Relaxed structures: Fm-3m Pt(100) on I4/mmm ZrAl3(001)

10 cells of Pt(100) on 5 of ZrAl3(001), with [021] along [2-10]; the film is strained by +1.5% and +1.5% in the plane and −2.5% along its normal. The learned potential PET-MAD placed the film on the substrate, for up to three pairs of terminations. DFT then relaxed up to 6 Å on each side of the interface, with the rest of the substrate held and the rest of the film rigid, and the same atoms of each slab alone.

The interface (Al60Pt60Zr20), relaxed in r2SCAN+rVV10:
140
Lattice="3.994 7.988 0 -7.988 3.994 0 0 0 40.32" pbc="T T F"
Al -2 1.998 6.98
Al -5.994 5.992 6.98
Al -2 5.992 6.98
Al 1.994 5.992 6.98
Al -2 9.986 6.98
Zr -3.996 3.992 7.152
Zr -0.002 3.992 7.152
Zr -3.996 7.986 7.152
Zr -0.002 7.986 7.152
Zr 3.993 7.986 7.152
Al -3.994 1.996 9.106
Al 0 1.996 9.106
Al -5.99 3.995 9.106
Al -1.996 3.995 9.106
Al -3.994 5.99 9.106
Al 0 5.99 9.106
Al -5.99 7.989 9.106
Al -1.996 7.989 9.106
Al 1.998 7.989 9.106
Al -3.994 9.984 9.106
Zr -7.984 3.992 11.123
Zr -3.99 3.992 11.123
Zr 0.004 3.992 11.123
Zr -3.99 7.986 11.123
Zr 0.004 7.986 11.123
Al -1.994 1.995 11.292
Al -5.988 5.989 11.292
Al -1.994 5.989 11.292
Al 2 5.989 11.292
Al -1.994 9.983 11.292
Al -3.994 1.997 13.382
Al 0 1.997 13.382
Al -5.991 3.994 13.382
Al -1.997 3.994 13.382
Al 1.997 3.994 13.382
Al -3.994 5.991 13.382
Al 0 5.991 13.382
Al -1.997 7.988 13.382
Al 1.997 7.988 13.382
Al -3.994 9.985 13.382
Al 0 0 15.523
Al -3.994 3.994 15.523
Al 0 3.994 15.523
Al -3.994 7.988 15.523
Al 0 7.988 15.523
Zr -1.997 1.997 15.635
Zr -5.991 5.991 15.635
Zr -1.997 5.991 15.635
Zr 1.997 5.991 15.635
Zr -1.997 9.985 15.635
Al -5.992 3.994 17.648
Al -0.001 5.991 17.648
Al -3.974 2.002 17.67
Al -0.022 1.992 17.671
Al -1.993 3.973 17.67
Al -3.991 5.995 17.653
Al -5.988 7.986 17.652
Al -2.001 7.991 17.654
Al 1.992 8.01 17.671
Al -3.996 9.982 17.654
Al -3.995 7.989 19.636
Al -4.003 4.026 19.674
Al 0.03 4.001 19.677
Zr -1.973 5.943 19.704
Zr -6.038 5.967 19.698
Zr 1.97 6.038 19.699
Al -0.032 7.979 19.678
Zr -1.949 10.012 19.705
Al -3.987 11.953 19.681
Zr -2 1.997 19.828
Al -3.993 6.145 21.728
Al -5.846 7.983 21.726
Al -2.155 7.996 21.727
Al -4.006 9.836 21.726
Al -6.004 4.005 22.087
Al -0.001 5.995 22.086
Al -0.4 3.155 22.171
Al -3.165 3.605 22.169
Al 3.139 8.379 22.173
Al 0.381 8.834 22.171
Pt -4.003 7.991 23.502
Pt -1.63 4.872 23.636
Pt -0.885 10.369 23.639
Pt -2.009 2.004 23.684
Pt -7.132 5.616 23.651
Pt 1.605 7.124 23.653
Pt 1.113 4.392 23.828
Pt -4.402 5.122 23.83
Pt -1.134 7.598 23.831
Pt -3.613 10.863 23.829
Pt 2.785 5.576 25.724
Pt -2.808 6.414 25.723
Pt -5.583 6.795 25.724
Pt -2.428 9.191 25.723
Pt -0.838 0.42 25.771
Pt -0.428 3.174 25.769
Pt -3.18 3.584 25.768
Pt -6.003 3.997 25.799
Pt -0.013 5.993 25.798
Pt 0.402 8.821 25.77
Pt 0.79 1.602 27.686
Pt -2.01 2.002 27.7
Pt 1.196 4.388 27.671
Pt -1.61 4.8 27.686
Pt -4.396 5.207 27.671
Pt 1.585 7.191 27.686
Pt -1.221 7.603 27.671
Pt -4.006 7.992 27.673
Pt -0.814 10.389 27.686
Pt -3.616 10.778 27.671
Pt -0.412 3.2 29.562
Pt -3.208 3.599 29.562
Pt -6.003 3.998 29.562
Pt 2.784 5.596 29.562
Pt -0.012 5.995 29.562
Pt -2.808 6.395 29.562
Pt -5.604 6.794 29.562
Pt 3.183 8.392 29.562
Pt 0.387 8.791 29.562
Pt -2.409 9.191 29.562
Pt 0.788 1.602 31.475
Pt -2.008 2.001 31.475
Pt -4.803 2.401 31.475
Pt 1.188 4.398 31.475
Pt -1.608 4.797 31.475
Pt -4.404 5.197 31.475
Pt 1.587 7.194 31.475
Pt -1.209 7.593 31.475
Pt -4.005 7.992 31.475
Pt -3.605 10.788 31.475
Pt -0.808 0.405 33.341
Pt -0.409 3.201 33.341
Pt -3.204 3.601 33.341
Pt -6 4 33.341
Pt 2.787 5.598 33.341
Pt -0.009 5.997 33.341
Pt -2.805 6.396 33.341
Pt -5.601 6.796 33.341
Pt 0.39 8.793 33.341
Pt -2.406 9.192 33.341

The strained slab of Fm-3m Pt(100) alone (Pt60), relaxed in r2SCAN+rVV10:
60
Lattice="3.994 7.988 0 -7.988 3.994 0 0 0 23.04" pbc="T T F"
Pt 0.783 1.604 6.823
Pt -2.012 2.004 6.823
Pt -4.807 2.403 6.823
Pt 1.183 4.399 6.823
Pt -1.612 4.799 6.823
Pt -4.408 5.199 6.823
Pt 1.583 7.195 6.823
Pt -1.213 7.594 6.823
Pt -4.009 7.993 6.823
Pt -3.61 10.79 6.823
Pt -0.415 3.201 8.69
Pt -3.211 3.601 8.689
Pt -6.006 4 8.689
Pt 2.781 5.597 8.689
Pt -0.015 5.997 8.689
Pt -2.811 6.396 8.689
Pt -5.607 6.796 8.689
Pt 3.18 8.393 8.689
Pt 0.384 8.793 8.689
Pt -2.412 9.192 8.688
Pt 0.782 1.603 10.582
Pt -2.013 2.002 10.582
Pt 1.182 4.399 10.582
Pt -1.614 4.798 10.583
Pt -4.41 5.197 10.582
Pt 1.581 7.194 10.582
Pt -1.214 7.594 10.582
Pt -4.01 7.993 10.582
Pt -0.815 10.39 10.582
Pt -3.611 10.789 10.582
Pt -0.416 3.2 12.475
Pt -3.212 3.6 12.475
Pt -6.008 3.999 12.475
Pt 2.779 5.597 12.475
Pt -0.017 5.996 12.475
Pt -2.812 6.395 12.475
Pt -5.608 6.795 12.475
Pt 3.179 8.392 12.475
Pt 0.383 8.792 12.475
Pt -2.413 9.191 12.475
Pt 0.784 1.603 14.388
Pt -2.012 2.002 14.388
Pt 1.183 4.398 14.388
Pt -1.613 4.798 14.388
Pt -4.408 5.197 14.388
Pt 1.583 7.194 14.388
Pt -1.213 7.594 14.388
Pt -4.009 7.993 14.388
Pt -0.814 10.389 14.388
Pt -3.61 10.789 14.388
Pt -0.812 0.406 16.253
Pt -0.413 3.202 16.253
Pt -3.209 3.601 16.253
Pt -6.004 4.001 16.253
Pt 2.782 5.598 16.253
Pt -0.013 5.998 16.253
Pt -2.809 6.397 16.253
Pt -5.605 6.796 16.253
Pt 0.386 8.793 16.253
Pt -2.41 9.193 16.253

The interface (Al60Pt60Zr20), relaxed in r2SCAN+rVV10:
140
Lattice="3.994 7.988 0 -7.988 3.994 0 0 0 40.32" pbc="T T F"
Al -0.006 1.996 6.858
Al -5.994 3.993 6.86
Al -2 3.993 6.86
Al 1.994 3.993 6.86
Al -4 5.99 6.858
Al -0.006 5.99 6.858
Al -2 7.987 6.86
Al 1.994 7.987 6.86
Al -4 9.984 6.858
Al -0.006 9.984 6.858
Al -3.999 3.994 8.963
Al -0.005 3.994 8.963
Al -3.999 7.988 8.963
Al -0.005 7.988 8.963
Al 3.989 7.988 8.963
Zr -2.001 1.996 9.059
Zr -5.995 5.99 9.059
Zr -2.001 5.99 9.059
Zr 1.993 5.99 9.059
Zr -2.001 9.984 9.059
Al -0.003 1.997 11.094
Al -5.995 3.994 11.093
Al -2.001 3.994 11.093
Al 1.994 3.994 11.093
Al -3.998 5.99 11.094
Al -0.003 5.991 11.094
Al -2.001 7.988 11.093
Al 1.994 7.988 11.093
Al -3.998 9.985 11.094
Al -0.004 9.985 11.094
Zr -1.997 1.997 13.111
Zr -5.991 5.991 13.111
Zr -1.997 5.991 13.111
Zr 1.997 5.991 13.111
Zr -1.997 9.985 13.111
Al 0 0 13.223
Al -3.994 3.994 13.223
Al 0 3.994 13.223
Al -3.994 7.988 13.223
Al 0 7.988 13.223
Al -3.994 1.997 15.365
Al 0 1.997 15.365
Al -5.991 3.994 15.365
Al -1.997 3.994 15.365
Al 1.997 3.994 15.365
Al -3.994 5.991 15.365
Al 0 5.991 15.365
Al -1.997 7.988 15.365
Al 1.997 7.988 15.365
Al -3.994 9.985 15.365
Al -1.992 1.988 17.484
Al -5.994 5.988 17.485
Al -1.993 5.989 17.516
Al 2.007 5.992 17.484
Al -1.995 9.989 17.484
Zr -4.013 3.983 17.608
Zr 0.013 3.97 17.605
Zr -3.998 8.009 17.608
Zr 0.025 7.994 17.604
Zr -7.983 3.991 17.66
Al -2.021 3.87 19.577
Al -4.104 6.019 19.578
Al 0.129 5.956 19.581
Al -1.956 8.103 19.581
Al -0.023 2.005 19.715
Al -5.977 4.022 19.727
Al -5.984 7.985 19.744
Al 1.991 7.956 19.713
Al -3.957 9.974 19.725
Al 0 9.98 19.744
Al -1.984 5.984 21.046
Al -2.126 1.87 21.735
Al -6.104 6.117 21.75
Zr -0.009 0.012 21.819
Zr -0.244 4.093 21.845
Zr -3.873 4.242 21.831
Al 2.141 5.853 21.758
Zr -0.097 7.725 21.848
Zr -3.728 7.87 21.831
Al -1.862 10.116 21.772
Pt -1.975 5.971 23.484
Pt 0.532 2.614 23.85
Pt -2.256 3.193 23.772
Pt 0.799 5.691 23.774
Pt -4.744 6.25 23.766
Pt 1.43 8.466 23.821
Pt -1.701 8.738 23.768
Pt -5.263 3.45 23.883
Pt -4.485 9.304 23.858
Pt -3.917 11.935 24.332
Pt -0.416 7.19 25.745
Pt -0.734 4.419 25.752
Pt -3.492 4.742 25.761
Pt -3.182 7.496 25.755
Pt -5.955 7.961 25.811
Pt 0.053 9.937 25.811
Pt -1.16 1.675 25.941
Pt 2.318 6.758 25.944
Pt -6.224 5.18 25.951
Pt -2.737 10.218 25.954
Pt -1.949 5.957 27.737
Pt 0.477 2.796 27.783
Pt -2.341 3.209 27.77
Pt -5.113 3.524 27.781
Pt 0.793 5.57 27.77
Pt -4.697 6.351 27.776
Pt 1.212 8.389 27.786
Pt -1.559 8.699 27.775
Pt -4.388 9.121 27.784
Pt -3.945 11.947 27.784
Pt -1.152 1.563 29.664
Pt -0.752 4.359 29.664
Pt -3.548 4.758 29.664
Pt -6.344 5.158 29.664
Pt 2.443 6.756 29.664
Pt -0.353 7.155 29.664
Pt -3.149 7.554 29.664
Pt -5.945 7.954 29.664
Pt 0.046 9.951 29.664
Pt -2.749 10.35 29.664
Pt 0.448 2.761 31.577
Pt -2.348 3.161 31.577
Pt -5.144 3.56 31.577
Pt 0.847 5.557 31.577
Pt -1.949 5.957 31.577
Pt -4.745 6.356 31.577
Pt 1.246 8.353 31.577
Pt -1.55 8.752 31.577
Pt -4.345 9.152 31.577
Pt -3.946 11.948 31.577
Pt -1.149 1.565 33.443
Pt -0.749 4.361 33.443
Pt -3.545 4.76 33.443
Pt -6.341 5.16 33.443
Pt 2.446 6.757 33.443
Pt -0.35 7.157 33.443
Pt -3.146 7.556 33.443
Pt -5.941 7.955 33.443
Pt 0.05 9.952 33.443
Pt -2.746 10.352 33.443
